Relaxed structures: amorphous Nb0.7Ge0.3O2.35 on 4H-SiC

The learned potential PET-MAD made the insulator by melting and quenching. DFT then relaxed each cell, the stacks only partly.

A periodic stack with two interfaces, and hydrogen caps where the channel is cut (C120Ge9H24Nb20O80Si120), relaxed in r2SCAN:
373
Lattice="9.2284 5.328 0 -9.2284 5.328 0 0 0 46.676" pbc="T T T"
Si -1.544 2.654 0.044
Si 1.492 7.975 0.004
Si -0.019 10.634 0.01
Si 0.017 5.313 0.08
Si 6.146 5.321 0.087
Si -1.562 8.012 0.121
C -4.606 4.455 0.488
C 0.013 1.767 0.573
C -1.539 4.432 0.635
C 1.542 4.412 0.639
C -6.151 7.087 0.623
C -3.104 7.104 0.601
C 3.064 7.106 0.552
C 1.533 9.757 0.61
C -3.085 1.782 0.675
C 4.612 4.442 0.664
C 7.687 4.454 0.692
C -0.017 7.092 0.677
Si -3.081 1.778 2.534
Si 0.008 1.773 2.499
Si -4.611 4.446 2.465
Si -1.542 4.438 2.519
Si 1.541 4.428 2.517
Si 4.613 4.438 2.525
Si 7.691 4.445 2.549
Si -6.152 7.099 2.501
Si -3.088 7.101 2.505
Si 0 7.102 2.54
Si 3.075 7.104 2.488
Si 1.538 9.767 2.505
C -1.538 0.888 3.142
C 1.538 0.888 3.142
C -6.152 3.552 3.142
C -3.076 3.552 3.142
C 0 3.552 3.142
C 3.076 3.552 3.142
C 6.152 3.552 3.142
C -4.614 6.216 3.142
C -1.538 6.216 3.142
C 1.538 6.216 3.142
C 4.614 6.216 3.142
C 0 8.88 3.142
Si -1.538 0.888 5.036
Si 1.538 0.888 5.036
Si -6.152 3.552 5.036
Si -3.076 3.552 5.036
Si 0 3.552 5.036
Si 3.076 3.552 5.036
Si 6.152 3.552 5.036
Si -4.614 6.216 5.036
Si -1.538 6.216 5.036
Si 1.538 6.216 5.036
Si 4.614 6.216 5.036
Si 0 8.88 5.036
C -3.076 1.776 5.666
C 0 1.776 5.666
C 3.076 1.776 5.666
C -7.69 4.44 5.666
C -4.614 4.44 5.666
C -1.538 4.44 5.666
C 1.538 4.44 5.666
C 4.614 4.44 5.666
C 7.69 4.44 5.666
C -3.076 7.104 5.666
C 0 7.104 5.666
C 3.076 7.104 5.666
Si -3.076 1.776 7.554
Si 0 1.776 7.554
Si 3.076 1.776 7.554
Si -7.69 4.44 7.554
Si -4.614 4.44 7.554
Si -1.538 4.44 7.554
Si 1.538 4.44 7.554
Si 4.614 4.44 7.554
Si 7.69 4.44 7.554
Si -3.076 7.104 7.554
Si 0 7.104 7.554
Si 3.076 7.104 7.554
C 0 0 8.178
C -4.614 2.664 8.178
C -1.538 2.664 8.178
C 1.538 2.664 8.178
C 4.614 2.664 8.178
C -6.152 5.328 8.178
C -3.076 5.328 8.178
C 0 5.328 8.178
C 3.076 5.328 8.178
C 6.152 5.328 8.178
C -1.538 7.992 8.178
C 1.538 7.992 8.178
Si 0 0 10.071
Si -4.614 2.664 10.071
Si -1.538 2.664 10.071
Si 1.538 2.664 10.071
Si 4.614 2.664 10.071
Si -6.152 5.328 10.071
Si -3.076 5.328 10.071
Si 0 5.328 10.071
Si 3.076 5.328 10.071
Si 6.152 5.328 10.071
Si -1.538 7.992 10.071
Si 1.538 7.992 10.071
C -3.076 1.776 10.702
C 0 1.776 10.702
C 3.076 1.776 10.702
C -7.69 4.44 10.702
C -4.614 4.44 10.702
C -1.538 4.44 10.702
C 1.538 4.44 10.702
C 4.614 4.44 10.702
C 7.69 4.44 10.702
C -3.076 7.104 10.702
C 0 7.104 10.702
C 3.076 7.104 10.702
H -3.076 1.776 11.772
H 0 1.776 11.772
H 3.076 1.776 11.772
H -7.69 4.44 11.772
H -4.614 4.44 11.772
H -1.538 4.44 11.772
H 1.538 4.44 11.772
H 4.614 4.44 11.772
H 7.69 4.44 11.772
H -3.076 7.104 11.772
H 0 7.104 11.772
H 3.076 7.104 11.772
H -3.076 1.776 15.632
H 0 1.776 15.632
H 3.076 1.776 15.632
H -7.69 4.44 15.632
H -4.614 4.44 15.632
H -1.538 4.44 15.632
H 1.538 4.44 15.632
H 4.614 4.44 15.632
H 7.69 4.44 15.632
H -3.076 7.104 15.632
H 0 7.104 15.632
H 3.076 7.104 15.632
C -3.076 1.776 16.702
C 0 1.776 16.702
C 3.076 1.776 16.702
C -7.69 4.44 16.702
C -4.614 4.44 16.702
C -1.538 4.44 16.702
C 1.538 4.44 16.702
C 4.614 4.44 16.702
C 7.69 4.44 16.702
C -3.076 7.104 16.702
C 0 7.104 16.702
C 3.076 7.104 16.702
Si 0 0 17.333
Si -4.614 2.664 17.333
Si -1.538 2.664 17.333
Si 1.538 2.664 17.333
Si 4.614 2.664 17.333
Si -6.152 5.328 17.333
Si -3.076 5.328 17.333
Si 0 5.328 17.333
Si 3.076 5.328 17.333
Si 6.152 5.328 17.333
Si -1.538 7.992 17.333
Si 1.538 7.992 17.333
C 0 0 19.227
C -4.614 2.664 19.227
C -1.538 2.664 19.227
C 1.538 2.664 19.227
C 4.614 2.664 19.227
C -6.152 5.328 19.227
C -3.076 5.328 19.227
C 0 5.328 19.227
C 3.076 5.328 19.227
C 6.152 5.328 19.227
C -1.538 7.992 19.227
C 1.538 7.992 19.227
Si -3.076 1.776 19.85
Si 0 1.776 19.85
Si 3.076 1.776 19.85
Si -7.69 4.44 19.85
Si -4.614 4.44 19.85
Si -1.538 4.44 19.85
Si 1.538 4.44 19.85
Si 4.614 4.44 19.85
Si 7.69 4.44 19.85
Si -3.076 7.104 19.85
Si 0 7.104 19.85
Si 3.076 7.104 19.85
C -3.076 1.776 21.738
C 0 1.776 21.738
C 3.076 1.776 21.738
C -7.69 4.44 21.738
C -4.614 4.44 21.738
C -1.538 4.44 21.738
C 1.538 4.44 21.738
C 4.614 4.44 21.738
C 7.69 4.44 21.738
C -3.076 7.104 21.738
C 0 7.104 21.738
C 3.076 7.104 21.738
Si -1.538 0.888 22.369
Si 1.538 0.888 22.369
Si -6.152 3.552 22.369
Si -3.076 3.552 22.369
Si 0 3.552 22.369
Si 3.076 3.552 22.369
Si 6.152 3.552 22.369
Si -4.614 6.216 22.369
Si -1.538 6.216 22.369
Si 1.538 6.216 22.369
Si 4.614 6.216 22.369
Si 0 8.88 22.369
C -1.538 0.888 24.262
C 1.538 0.888 24.262
C -6.152 3.552 24.262
C -3.076 3.552 24.262
C 0 3.552 24.262
C 3.076 3.552 24.262
C 6.152 3.552 24.262
C -4.614 6.216 24.262
C -1.538 6.216 24.262
C 1.538 6.216 24.262
C 4.614 6.216 24.262
C 0 8.88 24.262
Si -3.075 1.776 24.88
Si 0.005 1.773 24.874
Si 3.081 1.786 24.899
Si -4.618 4.437 24.889
Si -1.534 4.437 24.861
Si 1.543 4.437 24.877
Si 4.625 4.437 24.917
Si -3.082 7.107 24.912
Si -0.003 7.101 24.903
Si 3.072 7.109 24.875
Si -1.537 9.757 24.93
Si 1.534 9.769 24.887
C 0.01 1.772 26.735
C -1.525 4.432 26.72
C 3.063 7.124 26.74
C -3.067 1.79 26.756
C 3.086 1.805 26.789
C -4.625 4.434 26.796
C 1.562 4.438 26.756
C 4.648 4.449 26.835
C -3.096 7.095 26.815
C -0.003 7.087 26.813
C 1.53 9.77 26.77
C -1.528 9.733 26.886
Si -1.514 2.666 27.325
Si -3.064 5.293 27.347
Si -6.166 5.352 27.348
Si 3.087 5.352 27.346
Si 0.014 0.02 27.43
Si 1.532 2.675 27.391
Si 0.018 5.286 27.353
Si 6.188 5.372 27.447
Si 1.532 8 27.393
Si 4.606 7.977 27.38
Si 4.607 2.674 27.528
Si -1.555 7.916 27.491
O -1.42 2.654 28.974
O 1.443 2.672 29.033
O -2.972 5.144 28.968
O -0.004 5.102 28.983
O -6.336 5.478 28.975
O 3.135 5.515 28.957
O 4.562 7.831 29.012
O 1.458 8.047 29.023
O 0.064 0.18 29.07
O 6.298 5.648 29.091
O 4.598 2.685 29.168
O -1.617 7.657 29.155
Ge -2.208 6.244 30.068
Nb -7.555 6.168 30.247
Nb 4.215 6.395 30.27
Nb -1.799 1.369 30.433
Nb 0.128 3.873 30.479
Ge 1.553 8.22 30.733
O 4.509 4.629 30.919
O 0.178 1.918 30.982
O 1.719 4.428 31.149
O -3.568 6.564 31.111
Nb 4.556 2.796 31.203
O -1.111 5.433 31.215
O 2.902 1.828 31.273
O -7.545 4.556 31.263
O 5.803 6.783 31.317
O 2.872 7.243 31.29
O -1.789 3.162 31.377
O 0.037 7.781 31.495
O 8.071 5.226 31.552
O -2.886 8.567 32.286
Nb -1.156 8.941 32.391
O 0.107 3.778 32.887
Nb -1.715 4.316 32.967
O 3.822 3.48 33.093
Nb 2.001 4.243 33.196
O -3.55 4.114 33.473
O -2.005 6.106 33.722
O 2.029 5.841 33.773
O -0.671 9.132 34.203
O -5.05 6.481 34.291
Ge -3.586 5.627 34.441
O 2.005 3.147 34.872
O -1.395 3.61 34.944
O 4.395 7.39 34.95
Nb 3.789 2.839 35.23
O -3.198 8.036 35.469
O 4.223 4.626 35.68
Nb -1.799 9.123 35.729
O 6.749 5.47 35.814
O -3.348 5.182 36.149
Nb 4.936 6.35 36.171
Nb -2.133 3.83 36.598
O 3.611 2.144 36.996
O -3.043 2.347 37.132
O -0.8 8.705 37.262
O 3.829 6.439 37.807
O -1.04 4.396 38.029
O 0.694 6.475 38.102
O 1.523 3.461 38.183
Ge 2.656 2.12 38.456
O -7.233 5.849 38.717
Nb -0.106 8.002 38.908
Nb 0.541 4.772 39.09
Nb 3.683 6.575 39.623
O 1.229 8.987 39.657
O -4.852 5.541 39.798
O 3.419 2.665 39.939
Ge -6.486 4.67 39.901
O -1.558 8.697 39.921
O 2.188 5.641 40.037
O 3.611 8.387 40.033
O -0.624 6.473 40.223
O 5.184 5.737 40.419
O 0.249 3.737 40.623
Nb -4.919 6.814 41.172
O -3.638 8.385 41.169
Nb -1.843 7.446 41.407
O -6.494 5.484 41.539
O -3.122 6.122 41.753
Nb 5.847 4.887 42.007
Ge 0.42 3.503 42.36
O -1.69 9.205 42.548
O 0.488 1.766 42.689
O 6.378 6.617 42.726
O 3.319 1.972 42.877
O -1.131 4.167 42.865
O 1.882 4.253 42.866
O 1.079 9.675 42.855
O 4.44 4.545 42.999
O -0.77 6.91 43.05
Nb -7.358 6.01 43.394
Ge -1.269 5.449 44.021
Nb -0.164 8.789 43.984
Ge 3.114 3.658 44.079
Ge 6.235 7.026 44.395
O -2.772 5.443 44.937
O 1.742 2.577 44.967
O 4.456 2.822 45.033
O -6.395 5.366 44.95
O 4.802 7.868 44.978
O 1.212 8.023 45.039
O -0.025 10.489 45.016
O -1.636 2.588 45.07
O 3.034 5.161 45.069
O 0.054 5.309 45.125
O 6.225 5.425 45.128
O -1.522 8.164 45.182
Si 1.57 2.643 46.626
Si 4.584 2.691 46.645
Si -6.187 5.34 46.6
Si -3.022 5.353 46.596
Si 4.627 7.977 46.628
Si 3.074 5.297 46.671

A periodic stack with two interfaces, and hydrogen caps where the channel is cut (C120Ge9H24Nb20O80Si120), relaxed in r2SCAN:
373
Lattice="9.2284 5.328 0 -9.2284 5.328 0 0 0 50.0121" pbc="T T T"
Si 3.044 5.306 0.029
Si 1.554 7.986 0.02
Si -1.552 2.671 0.097
Si 1.513 2.69 0.114
Si 0.004 5.313 0.13
C -3.037 7.096 0.501
C 3.077 1.796 0.626
C 4.628 4.436 0.559
C -7.686 4.452 0.596
C -4.636 4.45 0.631
C 0.016 7.108 0.648
C 3.091 7.097 0.602
C 6.132 7.099 0.615
C -1.513 9.768 0.557
C -0.006 1.789 0.703
C -1.558 4.444 0.657
C 1.543 4.439 0.727
Si 3.079 1.778 2.519
Si -7.689 4.443 2.504
Si -4.618 4.441 2.508
Si -1.547 4.442 2.531
Si 4.618 4.438 2.491
Si -3.063 7.101 2.462
Si -0.001 7.109 2.523
Si 3.081 7.103 2.506
Si 6.144 7.1 2.511
Si -1.532 9.764 2.484
Si -0.001 1.776 2.553
Si 1.541 4.439 2.566
C -1.538 0.888 3.142
C 1.538 0.888 3.142
C -6.152 3.552 3.142
C -3.076 3.552 3.142
C 0 3.552 3.142
C 3.076 3.552 3.142
C 6.152 3.552 3.142
C -4.614 6.216 3.142
C -1.538 6.216 3.142
C 1.538 6.216 3.142
C 4.614 6.216 3.142
C 0 8.88 3.142
Si -1.538 0.888 5.036
Si 1.538 0.888 5.036
Si -6.152 3.552 5.036
Si -3.076 3.552 5.036
Si 0 3.552 5.036
Si 3.076 3.552 5.036
Si 6.152 3.552 5.036
Si -4.614 6.216 5.036
Si -1.538 6.216 5.036
Si 1.538 6.216 5.036
Si 4.614 6.216 5.036
Si 0 8.88 5.036
C -3.076 1.776 5.666
C 0 1.776 5.666
C 3.076 1.776 5.666
C -7.69 4.44 5.666
C -4.614 4.44 5.666
C -1.538 4.44 5.666
C 1.538 4.44 5.666
C 4.614 4.44 5.666
C 7.69 4.44 5.666
C -3.076 7.104 5.666
C 0 7.104 5.666
C 3.076 7.104 5.666
Si -3.076 1.776 7.554
Si 0 1.776 7.554
Si 3.076 1.776 7.554
Si -7.69 4.44 7.554
Si -4.614 4.44 7.554
Si -1.538 4.44 7.554
Si 1.538 4.44 7.554
Si 4.614 4.44 7.554
Si 7.69 4.44 7.554
Si -3.076 7.104 7.554
Si 0 7.104 7.554
Si 3.076 7.104 7.554
C 0 0 8.178
C -4.614 2.664 8.178
C -1.538 2.664 8.178
C 1.538 2.664 8.178
C 4.614 2.664 8.178
C -6.152 5.328 8.178
C -3.076 5.328 8.178
C 0 5.328 8.178
C 3.076 5.328 8.178
C 6.152 5.328 8.178
C -1.538 7.992 8.178
C 1.538 7.992 8.178
Si 0 0 10.071
Si -4.614 2.664 10.071
Si -1.538 2.664 10.071
Si 1.538 2.664 10.071
Si 4.614 2.664 10.071
Si -6.152 5.328 10.071
Si -3.076 5.328 10.071
Si 0 5.328 10.071
Si 3.076 5.328 10.071
Si 6.152 5.328 10.071
Si -1.538 7.992 10.071
Si 1.538 7.992 10.071
C -3.076 1.776 10.702
C 0 1.776 10.702
C 3.076 1.776 10.702
C -7.69 4.44 10.702
C -4.614 4.44 10.702
C -1.538 4.44 10.702
C 1.538 4.44 10.702
C 4.614 4.44 10.702
C 7.69 4.44 10.702
C -3.076 7.104 10.702
C 0 7.104 10.702
C 3.076 7.104 10.702
H -3.076 1.776 11.772
H 0 1.776 11.772
H 3.076 1.776 11.772
H -7.69 4.44 11.772
H -4.614 4.44 11.772
H -1.538 4.44 11.772
H 1.538 4.44 11.772
H 4.614 4.44 11.772
H 7.69 4.44 11.772
H -3.076 7.104 11.772
H 0 7.104 11.772
H 3.076 7.104 11.772
H -3.076 1.776 15.632
H 0 1.776 15.632
H 3.076 1.776 15.632
H -7.69 4.44 15.632
H -4.614 4.44 15.632
H -1.538 4.44 15.632
H 1.538 4.44 15.632
H 4.614 4.44 15.632
H 7.69 4.44 15.632
H -3.076 7.104 15.632
H 0 7.104 15.632
H 3.076 7.104 15.632
C -3.076 1.776 16.702
C 0 1.776 16.702
C 3.076 1.776 16.702
C -7.69 4.44 16.702
C -4.614 4.44 16.702
C -1.538 4.44 16.702
C 1.538 4.44 16.702
C 4.614 4.44 16.702
C 7.69 4.44 16.702
C -3.076 7.104 16.702
C 0 7.104 16.702
C 3.076 7.104 16.702
Si 0 0 17.333
Si -4.614 2.664 17.333
Si -1.538 2.664 17.333
Si 1.538 2.664 17.333
Si 4.614 2.664 17.333
Si -6.152 5.328 17.333
Si -3.076 5.328 17.333
Si 0 5.328 17.333
Si 3.076 5.328 17.333
Si 6.152 5.328 17.333
Si -1.538 7.992 17.333
Si 1.538 7.992 17.333
C 0 0 19.227
C -4.614 2.664 19.227
C -1.538 2.664 19.227
C 1.538 2.664 19.227
C 4.614 2.664 19.227
C -6.152 5.328 19.227
C -3.076 5.328 19.227
C 0 5.328 19.227
C 3.076 5.328 19.227
C 6.152 5.328 19.227
C -1.538 7.992 19.227
C 1.538 7.992 19.227
Si -3.076 1.776 19.85
Si 0 1.776 19.85
Si 3.076 1.776 19.85
Si -7.69 4.44 19.85
Si -4.614 4.44 19.85
Si -1.538 4.44 19.85
Si 1.538 4.44 19.85
Si 4.614 4.44 19.85
Si 7.69 4.44 19.85
Si -3.076 7.104 19.85
Si 0 7.104 19.85
Si 3.076 7.104 19.85
C -3.076 1.776 21.738
C 0 1.776 21.738
C 3.076 1.776 21.738
C -7.69 4.44 21.738
C -4.614 4.44 21.738
C -1.538 4.44 21.738
C 1.538 4.44 21.738
C 4.614 4.44 21.738
C 7.69 4.44 21.738
C -3.076 7.104 21.738
C 0 7.104 21.738
C 3.076 7.104 21.738
Si -1.538 0.888 22.369
Si 1.538 0.888 22.369
Si -6.152 3.552 22.369
Si -3.076 3.552 22.369
Si 0 3.552 22.369
Si 3.076 3.552 22.369
Si 6.152 3.552 22.369
Si -4.614 6.216 22.369
Si -1.538 6.216 22.369
Si 1.538 6.216 22.369
Si 4.614 6.216 22.369
Si 0 8.88 22.369
C -1.538 0.888 24.262
C 1.538 0.888 24.262
C -6.152 3.552 24.262
C -3.076 3.552 24.262
C 0 3.552 24.262
C 3.076 3.552 24.262
C 6.152 3.552 24.262
C -4.614 6.216 24.262
C -1.538 6.216 24.262
C 1.538 6.216 24.262
C 4.614 6.216 24.262
C 0 8.88 24.262
Si -0.003 1.773 24.886
Si 3.068 1.776 24.891
Si -7.689 4.441 24.918
Si -4.615 4.44 24.885
Si -1.539 4.435 24.908
Si 1.54 4.44 24.89
Si 4.611 4.447 24.872
Si 7.684 4.442 24.917
Si -3.068 7.101 24.872
Si 0.002 7.1 24.872
Si 3.078 7.093 24.924
Si 6.151 7.098 24.878
C 4.603 4.444 26.74
C -3.059 7.1 26.74
C 0.006 7.091 26.722
C 6.141 7.087 26.743
C -0.014 1.765 26.758
C 3.057 1.784 26.787
C -7.686 4.442 26.842
C -4.615 4.442 26.756
C -1.542 4.423 26.833
C 1.531 4.431 26.771
C 7.669 4.442 26.853
C 3.087 7.076 26.867
Si -4.599 7.996 27.279
Si -0.007 0.015 27.438
Si -1.558 2.615 27.401
Si -4.585 2.68 27.389
Si 1.494 2.661 27.399
Si -6.121 5.34 27.427
Si -3.088 5.339 27.391
Si 0.009 5.334 27.375
Si 6.095 5.334 27.415
Si -1.512 7.96 27.394
Si 1.521 7.969 27.414
Si 3.07 5.256 27.468
O 4.755 2.764 28.897
O -1.66 2.366 29.035
O 1.289 2.722 29.035
O -4.354 2.787 29.009
O -5.912 5.446 29.044
O 0.124 5.406 29.033
O -3.181 5.472 29.019
O -1.34 7.84 29.008
O 1.378 7.859 29.03
O -0.03 0.148 29.077
O 3.055 4.92 29.112
O 5.809 5.449 29.097
Ge 5.97 7.082 29.98
Nb 0.035 7.248 30.294
Nb 4.505 3.801 30.448
Nb 1.286 4.262 30.399
Nb -4.518 5.603 30.392
Nb -0.228 1.294 30.604
O -2.035 1.451 31.232
O 0.081 3.157 31.22
O -4.501 7.287 31.189
O 0.806 5.804 31.326
O 4.622 7.057 31.293
O 2.906 3.884 31.391
O 1.097 8.395 31.427
O -3.492 4.37 31.462
O -5.853 4.693 31.538
O 1.402 0.938 31.559
O 5.852 4.334 31.623
O -1.378 7.612 31.576
O -0.532 10.267 31.773
Ge -1.81 9.157 32.253
Nb -4.729 3.201 32.433
Nb -7.699 4.524 32.437
O 2.898 8.665 33.403
O -3.536 2.86 33.885
O -1.848 9.158 33.981
O 0.672 10.052 34.128
Nb -0.792 9.945 35.42
O -1.369 1.05 35.5
Nb -2.974 2.173 35.562
O 5.009 6.502 36.13
O -3.236 6.43 36.353
O -5.497 4.526 36.626
O -2.052 9.052 36.599
O -2.819 3.666 36.722
O 0.563 9.732 36.756
Ge -3.888 4.991 37.128
O 2.197 7.403 37.259
Ge -2.828 7.769 37.441
Nb 2.198 9.079 37.518
O -4.345 8.012 38.39
O -4.025 5.25 38.847
O -2.056 7.186 38.913
O -6.911 4.047 39.409
Nb -3.81 6.898 39.861
O -4.56 3.085 40.851
O -5.23 6.074 40.913
Nb -5.805 4.246 40.972
O 4.952 3.205 41.15
O -2.497 6.184 41.266
O 6.84 4.481 42.636
O 2.409 9.222 42.59
Nb 5.023 3.586 42.886
Nb -2.713 5.762 43.021
O -4.094 4.734 43.127
O 3.375 2.878 43.528
O 4.495 5.423 43.602
O -1.82 1.782 43.734
O -3.224 7.497 43.707
O 0.197 10.008 43.717
O -1.184 4.701 43.759
Nb 7.739 5.228 43.992
O 2.155 7.203 44.144
O 0.729 2.495 44.161
Nb 1.962 9.173 44.418
Ge 2.346 2.021 44.605
Nb -0.995 3.147 44.733
O -6.707 5.638 44.675
Nb 3.661 6.448 44.911
O 6.779 4.484 45.5
O -5.585 3.268 45.574
O 2.779 5.108 45.81
O -2.544 3.643 45.884
O 0.667 8.938 45.947
O 5.235 6.737 46.134
O -1.123 1.244 46.239
O 2.721 2.4 46.302
O -4.503 5.704 46.253
O 0.133 3.394 46.446
O 0.557 6.303 46.411
Ge 6.54 5.75 46.708
Nb -4.091 3.919 46.856
Nb 1.381 4.787 47.192
Ge 0.29 7.858 47.238
Ge -5.448 6.73 47.301
Ge -0.139 1.955 47.638
O -1.181 8.012 48.238
O -4.607 2.786 48.346
O -3.213 5.008 48.335
O 6.225 5.254 48.32
O -6.15 5.479 48.348
O -4.667 7.91 48.318
O 0.095 0.322 48.372
O 2.794 5.175 48.419
O 1.592 7.963 48.403
O -1.539 2.593 48.476
O 1.322 2.775 48.463
O 0.083 5.223 48.534
Si -3.092 5.272 49.936
Si -1.456 7.988 49.896
Si 0.025 0.056 50.005
Si -4.621 2.689 49.985
Si 6.176 5.331 49.966
Si -6.155 5.355 50.006
Si -4.604 7.979 49.968
